Relaxed surfaces of Lu2SiO5 (C2/c)

Miller indices refer to the conventional cell with roughly a = 14.2 Å, b = 6.6 Å, c = 10.2 Å, beta = 122.1°. A slab's termination, or an adsorbate's site, needn't be the most stable one. Unless it was free, the lattice is the bulk crystal's, which may come from another functional.

A (10-1) slab (24 Lu, 60 O and 12 Si atoms), relaxed in r2SCAN+rVV10:
96
Lattice="6.5998 0 0 0 12.3118 0 0 0 29.6242" pbc="T T F"
O 0.428 6.007 7.594
O 2.872 12.163 7.594
O 1.533 3.449 7.714
O 1.767 9.605 7.714
Lu 1.615 1.422 8.265
Lu 1.685 7.578 8.265
Si 0.765 4.671 8.434
Si 2.534 10.827 8.434
O 6.188 0.935 8.489
O 3.712 7.091 8.489
O 6.021 4.136 9.235
O 3.879 10.292 9.235
Lu 4.029 5.12 9.261
Lu 5.87 11.276 9.261
O 1.827 5.265 9.582
O 1.473 11.421 9.582
O 3.694 2.93 9.921
O 6.205 9.086 9.921
Lu 5.733 2.145 10.231
Lu 4.167 8.3 10.231
O 1.336 1.917 10.429
O 1.964 8.073 10.429
O 5.843 0.006 11.066
Si 2.681 2.55 11.137
O 4.056 6.162 11.066
Si 0.619 8.706 11.137
Lu 1.709 5.91 11.667
Lu 1.591 12.066 11.667
O 3.228 1.253 11.94
O 0.072 7.409 11.94
O 2.38 3.794 12.1
O 0.92 9.95 12.1
O 5.616 2.443 12.473
O 4.283 8.599 12.473
O 6.549 4.965 12.717
O 3.351 11.121 12.717
Lu 4.968 0.329 13.012
Lu 4.932 6.485 13.012
Si 6.004 3.641 13.485
O 2.722 6.14 13.528
Si 3.896 9.797 13.485
O 0.578 12.296 13.528
Lu 2.529 3.995 14.281
O 4.728 4.23 14.339
Lu 0.771 10.151 14.281
O 5.171 10.386 14.339
O 0.495 3.159 14.584
O 2.804 9.315 14.584
O 2.804 1.937 15.04
O 0.495 8.093 15.04
O 5.171 0.866 15.285
Lu 0.771 1.101 15.343
O 4.728 7.022 15.285
Lu 2.529 7.257 15.343
Si 3.896 1.456 16.139
O 2.722 5.112 16.096
Si 6.004 7.612 16.139
O 0.578 11.268 16.096
Lu 4.932 4.767 16.612
Lu 4.968 10.923 16.612
O 3.351 0.131 16.907
O 6.549 6.287 16.907
O 4.283 2.653 17.151
O 5.616 8.809 17.151
O 0.92 1.303 17.524
O 2.38 7.458 17.524
O 0.072 3.843 17.684
O 3.228 9.999 17.684
Lu 1.709 5.342 17.958
Lu 1.591 11.498 17.958
Si 0.619 2.547 18.487
Si 2.681 8.703 18.487
O 4.056 5.09 18.558
O 5.843 11.246 18.558
O 1.964 3.179 19.195
O 1.336 9.335 19.195
Lu 4.167 2.952 19.393
Lu 5.733 9.108 19.393
O 6.205 2.166 19.703
O 3.694 8.322 19.703
O 1.827 5.988 20.042
O 1.473 12.144 20.042
O 3.879 0.96 20.389
Lu 4.029 6.132 20.363
O 6.021 7.116 20.389
Lu 5.87 12.288 20.363
O 3.712 4.162 21.135
O 6.188 10.318 21.135
Si 2.534 0.426 21.19
Si 0.765 6.582 21.19
Lu 1.685 3.675 21.359
Lu 1.615 9.83 21.359
O 1.767 1.647 21.91
O 1.533 7.803 21.91
O 0.428 5.245 22.03
O 2.872 11.401 22.03

A (10-1) slab (40 Lu, 100 O and 20 Si atoms), relaxed in r2SCAN+rVV10 with the first 64 atoms held:
160
Lattice="6.5998 0 0 0 12.3118 0 0 0 39.5624" pbc="T T F"
O 2.851 1.929 14.908
O 0.448 8.085 14.908
O 5.229 0.832 15.283
O 4.671 6.988 15.283
Lu 0.84 1.076 15.356
Lu 2.46 7.232 15.356
Si 3.911 1.451 16.043
Si 5.989 7.607 16.043
O 2.649 5.116 16.109
O 0.651 11.272 16.109
Lu 4.909 4.798 16.585
Lu 4.99 10.954 16.585
O 3.313 0.132 16.782
O 6.586 6.288 16.782
O 4.283 2.666 17.035
O 5.617 8.822 17.035
O 0.983 1.371 17.558
O 2.317 7.527 17.558
O 0.013 3.905 17.811
O 3.287 10.06 17.811
Lu 1.691 5.395 18.008
Lu 1.609 11.551 18.008
O 3.951 5.077 18.484
O 5.949 11.232 18.484
Si 0.611 2.586 18.55
Si 2.689 8.742 18.55
Lu 4.14 2.961 19.238
Lu 5.76 9.117 19.238
O 1.929 3.205 19.31
O 1.371 9.361 19.31
O 6.151 2.108 19.686
O 3.748 8.264 19.686
O 3.748 0.869 19.877
O 6.151 7.025 19.877
Lu 5.76 0.016 20.325
O 1.929 5.929 20.252
Lu 4.14 6.172 20.325
O 1.371 12.085 20.252
Si 2.689 0.391 21.012
Si 0.611 6.547 21.012
O 3.951 4.057 21.078
O 5.949 10.213 21.078
Lu 1.691 3.739 21.554
Lu 1.609 9.895 21.554
O 0.013 5.229 21.752
O 3.287 11.385 21.752
O 2.317 1.607 22.004
O 0.983 7.763 22.004
O 5.617 0.311 22.527
O 4.283 6.467 22.527
O 6.586 2.845 22.78
O 3.313 9.001 22.78
Lu 4.909 4.335 22.977
Lu 4.99 10.491 22.977
Si 5.989 1.527 23.519
O 2.649 4.017 23.453
Si 3.911 7.682 23.519
O 0.651 10.173 23.453
Lu 2.46 1.901 24.207
Lu 0.84 8.057 24.207
O 4.671 2.145 24.279
O 5.229 8.301 24.279
O 0.448 1.049 24.655
O 2.851 7.204 24.655
O 0.434 5.99 7.592
O 2.866 12.146 7.592
O 1.518 3.423 7.707
O 1.782 9.579 7.707
Lu 1.591 1.399 8.254
Lu 1.709 7.555 8.254
Si 0.776 4.655 8.433
Si 2.524 10.811 8.433
O 6.162 0.933 8.498
O 3.737 7.089 8.498
O 6.042 4.133 9.263
Lu 4.054 5.118 9.27
O 3.858 10.289 9.263
Lu 5.846 11.274 9.27
O 1.85 5.253 9.566
O 1.45 11.409 9.566
O 3.705 2.944 9.919
O 6.195 9.1 9.919
Lu 5.731 2.139 10.249
Lu 4.168 8.295 10.249
O 1.34 1.903 10.417
O 1.959 8.059 10.417
Si 2.688 2.535 11.121
O 4.042 6.149 11.08
Si 0.612 8.691 11.121
O 5.858 12.305 11.08
Lu 1.701 5.893 11.654
Lu 1.599 12.048 11.654
O 3.259 1.222 11.88
O 0.041 7.378 11.88
O 2.369 3.766 12.098
O 0.931 9.922 12.098
O 5.621 2.442 12.495
O 4.278 8.598 12.495
O 6.569 4.96 12.77
O 3.331 11.116 12.77
Lu 4.979 0.321 13.016
Lu 4.921 6.477 13.016
Si 5.996 3.634 13.519
O 2.698 6.143 13.524
Si 3.904 9.789 13.519
O 0.602 12.299 13.524
Lu 2.492 4.013 14.273
O 4.701 4.24 14.334
Lu 0.808 10.169 14.273
O 5.198 10.396 14.334
O 0.471 3.147 14.638
O 2.829 9.303 14.638
O 0.471 5.987 24.925
O 2.829 12.143 24.925
O 4.701 4.894 25.228
O 5.198 11.05 25.228
Lu 2.492 5.121 25.289
Lu 0.808 11.277 25.289
O 2.698 2.99 26.038
Si 5.996 5.5 26.044
O 0.602 9.146 26.038
Si 3.904 11.656 26.044
Lu 4.921 2.656 26.546
Lu 4.979 8.812 26.546
O 6.569 4.173 26.792
O 3.331 10.329 26.792
O 4.278 0.536 27.068
O 5.621 6.692 27.068
O 2.369 5.367 27.465
O 0.931 11.523 27.465
O 0.041 1.755 27.682
O 3.259 7.911 27.682
Lu 1.701 3.241 27.908
Lu 1.599 9.397 27.908
Si 0.612 0.442 28.441
Si 2.688 6.598 28.441
O 4.042 2.984 28.483
O 5.858 9.14 28.483
O 1.959 1.074 29.145
O 1.34 7.23 29.145
Lu 4.168 0.839 29.314
Lu 5.731 6.995 29.314
O 6.195 0.033 29.644
O 3.705 6.189 29.644
O 1.85 3.88 29.996
O 1.45 10.036 29.996
Lu 4.054 4.015 30.293
O 6.042 5 30.3
Lu 5.846 10.171 30.293
O 3.858 11.156 30.3
O 3.737 2.044 31.064
Si 0.776 4.478 31.129
O 6.162 8.2 31.064
Si 2.524 10.634 31.129
Lu 1.709 1.579 31.308
Lu 1.591 7.735 31.308
O 1.518 5.71 31.856
O 1.782 11.866 31.856
O 0.434 3.143 31.971
O 2.866 9.299 31.971
